Relaxed surfaces of TbMoSi (Pmmn)

Miller indices refer to the conventional cell with roughly a = 3.6 Å, b = 4.1 Å, c = 7.6 Å. A slab's termination, or an adsorbate's site, needn't be the most stable one. Unless it was free, the lattice is the bulk crystal's, which may come from another functional.

A (001) slab (4 Mo, 4 Si and 4 Tb atoms), relaxed in PBEsol:
12
Lattice="3.5945 0 0 0 4.1358 0 0 0 28.4009" pbc="T T F"
Tb 0 2.068 7.75
Si 1.797 0 8.675
Mo 1.797 2.068 10.292
Mo 0 0 10.468
Si 0 2.068 12.131
Tb 1.797 0 13.079
Tb 0 2.068 15.322
Si 1.797 0 16.27
Mo 1.797 2.068 17.932
Mo 0 0 18.109
Si 0 2.068 19.726
Tb 1.797 0 20.651
